Relaxed structures: Bi(0001) on Li2CO3(001) (zabuyelite structure)

The metal film is strained to fit the substrate, and the learned potential PET-MAD placed it. DFT then relaxed the substrate's upper half and the film's two nearest planes, with the rest of the film rigid.

The strained film alone (54 Bi atoms), relaxed in r2SCAN+rVV10:
54
Lattice="9.4268 8.5185 0 -12.2193 4.2592 0 0 0 33.3862" pbc="T T F"
Bi -6.959 4.04 17.321
Bi 1.184 1.2 17.426
Bi -2.847 2.622 17.389
Bi 4.315 4.085 17.44
Bi 0.285 5.501 17.445
Bi -3.828 6.921 17.394
Bi -0.679 9.728 17.412
Bi 7.469 6.886 17.473
Bi 3.452 8.312 17.455
Bi -4.538 4.507 19.049
Bi -0.44 3.11 19.12
Bi -8.571 5.911 19.086
Bi -1.406 7.362 19.116
Bi 1.765 10.225 19.095
Bi -2.299 11.608 19.149
Bi 2.694 5.958 19.173
Bi -5.471 8.756 19.153
Bi 5.865 8.813 19.171
Bi -1.085 0.696 21.89
Bi -5.158 2.116 21.89
Bi -9.231 3.535 21.89
Bi 2.058 3.536 21.89
Bi -2.015 4.955 21.89
Bi -6.089 6.375 21.89
Bi 5.2 6.375 21.89
Bi 1.127 7.795 21.89
Bi -2.946 9.214 21.89
Bi -2.753 2.589 23.502
Bi -6.826 4.009 23.502
Bi -10.899 5.428 23.502
Bi 0.39 5.428 23.502
Bi -3.683 6.848 23.502
Bi -7.757 8.268 23.502
Bi 3.532 8.268 23.502
Bi -0.541 9.688 23.502
Bi -4.614 11.107 23.502
Bi -0.347 3.062 25.901
Bi -4.421 4.482 25.901
Bi -8.494 5.902 25.901
Bi 2.795 5.902 25.901
Bi -1.278 7.322 25.901
Bi -5.352 8.741 25.901
Bi 5.937 8.741 25.901
Bi 1.864 10.161 25.901
Bi -2.209 11.581 25.901
Bi -1.085 0.696 27.514
Bi -5.158 2.116 27.514
Bi -9.231 3.535 27.514
Bi 2.058 3.536 27.514
Bi -2.015 4.955 27.514
Bi -6.089 6.375 27.514
Bi 5.2 6.375 27.514
Bi 1.127 7.795 27.514
Bi -2.946 9.214 27.514

The substrate's slab alone (28 C, 56 Li and 84 O atoms), relaxed in r2SCAN+rVV10:
168
Lattice="9.4268 8.5185 0 -12.2193 4.2592 0 0 0 33.3862" pbc="T T F"
Li -6.498 2.327 5.521
Li -1.66 2.327 5.521
O -7.174 4.049 5.5
O -2.336 4.049 5.5
O 2.502 4.049 5.5
Li -9.041 6.586 5.521
Li -4.203 6.586 5.521
Li 0.635 6.586 5.521
Li 5.473 6.586 5.521
O -4.88 8.308 5.5
O -0.042 8.308 5.5
O 4.796 8.308 5.5
Li -1.909 10.845 5.521
O -2.585 12.568 5.5
C 0.791 0.899 5.733
O -4.688 2.003 5.687
O 0.15 2.003 5.687
C -6.591 5.158 5.733
C -1.753 5.158 5.733
C 3.085 5.158 5.733
O -7.231 6.263 5.687
O -2.393 6.263 5.687
O 2.445 6.263 5.687
C -4.296 9.418 5.733
C 0.542 9.418 5.733
C 5.38 9.418 5.733
O -4.937 10.522 5.687
O -0.099 10.522 5.687
O -10.162 5.168 6.04
O -5.324 5.168 6.04
O -0.486 5.168 6.04
O 4.351 5.168 6.04
O -3.03 9.427 6.04
O 1.808 9.427 6.04
O 6.646 9.427 6.04
Li -8.913 3.711 6.153
Li -4.075 3.711 6.153
Li 0.763 3.711 6.153
Li -6.618 7.97 6.153
Li -1.78 7.97 6.153
Li 3.058 7.97 6.153
Li 7.896 7.97 6.153
Li -2.52 1.071 8.017
Li -9.901 5.33 8.017
Li -5.063 5.33 8.017
Li -0.225 5.33 8.017
Li 4.613 5.33 8.017
Li -2.769 9.59 8.017
Li 2.069 9.59 8.017
O -8.629 3.892 8.146
O -3.791 3.892 8.146
O 1.047 3.892 8.146
O -6.335 8.151 8.146
O -1.497 8.151 8.146
O 3.341 8.151 8.146
O 8.179 8.151 8.146
O -6.721 2.789 8.451
O -1.883 2.788 8.451
O 2.955 2.789 8.451
C -7.38 3.88 8.468
C -2.542 3.88 8.468
C 2.296 3.88 8.468
O -4.427 7.048 8.451
O 0.411 7.048 8.451
O 5.249 7.048 8.451
C -5.085 8.139 8.468
C -0.247 8.139 8.468
C 4.591 8.139 8.468
O -2.132 11.307 8.451
C -2.791 12.398 8.468
O 0.584 0.723 8.811
O -6.797 4.982 8.811
O -1.959 4.982 8.811
O 2.879 4.982 8.811
O -4.503 9.242 8.811
O 0.335 9.242 8.811
O 5.173 9.242 8.811
Li -4.92 2.534 8.936
Li -0.082 2.534 8.936
Li -7.464 6.793 8.936
Li -2.626 6.793 8.936
Li 2.212 6.793 8.936
Li 7.05 6.793 8.936
Li -0.331 11.053 8.936
Li 0.983 0.893 10.752
Li -6.398 5.152 10.752
Li -1.56 5.152 10.752
Li 3.278 5.152 10.752
Li -4.104 9.411 10.752
Li 0.734 9.411 10.752
Li 5.572 9.411 10.752
O -4.521 2.704 10.878
O 0.317 2.704 10.878
O -7.065 6.963 10.878
O -2.227 6.963 10.878
O 2.611 6.963 10.878
O 7.449 6.963 10.878
O 0.067 11.223 10.878
C -8.776 3.807 11.22
C -3.938 3.807 11.22
C 0.9 3.807 11.22
O -9.435 4.898 11.237
O -4.597 4.898 11.237
O 0.241 4.898 11.237
O 5.079 4.898 11.237
C -6.482 8.066 11.22
C -1.644 8.066 11.22
C 3.194 8.066 11.22
C 8.032 8.066 11.22
O -2.302 9.158 11.237
O 2.536 9.158 11.237
O 7.374 9.158 11.237
O -7.527 3.794 11.544
O -2.689 3.794 11.544
O 2.149 3.794 11.544
O -5.232 8.053 11.544
O -0.394 8.053 11.544
O 4.444 8.053 11.544
O -2.938 12.313 11.544
Li -6.254 2.356 11.672
Li -1.416 2.356 11.672
Li -8.797 6.615 11.672
Li -3.959 6.615 11.672
Li 0.879 6.615 11.672
Li 5.717 6.615 11.672
Li -1.665 10.874 11.672
Li -7.24 3.979 13.531
Li -2.402 3.979 13.531
Li 2.436 3.979 13.531
Li -4.946 8.238 13.531
Li -0.108 8.238 13.531
Li 4.73 8.238 13.531
Li -2.651 12.497 13.531
O -5.987 2.522 13.643
O -1.149 2.522 13.643
O -8.53 6.782 13.643
O -3.692 6.782 13.643
O 1.145 6.782 13.643
O 5.983 6.782 13.643
O -1.398 11.041 13.643
O -4.081 1.427 13.995
O 0.757 1.427 13.995
C -4.722 2.532 13.953
C 0.116 2.532 13.953
O -6.624 5.686 13.995
O -1.786 5.686 13.995
O 3.052 5.686 13.995
C -7.266 6.791 13.953
C -2.428 6.791 13.953
C 2.41 6.791 13.953
C 7.248 6.791 13.953
O -4.33 9.946 13.995
O 0.508 9.946 13.995
C -0.133 11.05 13.953
Li -2.271 1.105 14.166
O -8.977 3.641 14.193
O -4.139 3.641 14.193
O 0.699 3.641 14.193
Li -9.653 5.364 14.166
Li -4.815 5.364 14.166
Li 0.023 5.364 14.166
Li 4.861 5.364 14.166
O -6.683 7.9 14.193
O -1.845 7.9 14.193
O 2.993 7.9 14.193
O 7.831 7.9 14.193
Li -2.52 9.623 14.166
Li 2.317 9.623 14.166

The strained film alone (54 Bi atoms), relaxed in r2SCAN+rVV10:
54
Lattice="9.4268 8.5185 0 -12.2193 4.2592 0 0 0 33.3862" pbc="T T F"
Bi 1.007 1.303 15.979
Bi -3.066 2.723 15.979
Bi -7.139 4.143 15.979
Bi 4.15 4.143 15.979
Bi 0.076 5.563 15.979
Bi -3.997 6.982 15.979
Bi 7.292 6.982 15.979
Bi 3.219 8.402 15.979
Bi -0.854 9.822 15.979
Bi -0.636 3.187 17.688
Bi -4.709 4.607 17.688
Bi -8.783 6.027 17.688
Bi 2.506 6.027 17.688
Bi -1.567 7.447 17.688
Bi -5.64 8.866 17.688
Bi 5.648 8.866 17.688
Bi 1.575 10.286 17.688
Bi -2.498 11.706 17.688
Bi -1.252 0.771 20.465
Bi -5.325 2.19 20.465
Bi -9.398 3.61 20.465
Bi 1.891 3.61 20.465
Bi -2.182 5.03 20.465
Bi -6.256 6.45 20.465
Bi 5.033 6.45 20.465
Bi 0.96 7.869 20.465
Bi -3.113 9.289 20.465
Bi 1.153 1.244 22.077
Bi -2.92 2.664 22.077
Bi -6.993 4.083 22.077
Bi 4.296 4.083 22.077
Bi 0.223 5.503 22.077
Bi -3.85 6.923 22.077
Bi 7.438 6.923 22.077
Bi 3.365 8.342 22.077
Bi -0.708 9.762 22.077
Bi -0.515 3.137 24.476
Bi -4.588 4.557 24.476
Bi -8.661 5.976 24.476
Bi 2.628 5.976 24.476
Bi -1.445 7.396 24.476
Bi -5.519 8.816 24.476
Bi 5.77 8.816 24.476
Bi 1.697 10.236 24.476
Bi -2.376 11.655 24.476
Bi -1.252 0.771 26.089
Bi -5.325 2.19 26.089
Bi -9.398 3.61 26.089
Bi 1.891 3.61 26.089
Bi -2.182 5.03 26.089
Bi -6.256 6.45 26.089
Bi 5.033 6.45 26.089
Bi 0.96 7.869 26.089
Bi -3.113 9.289 26.089
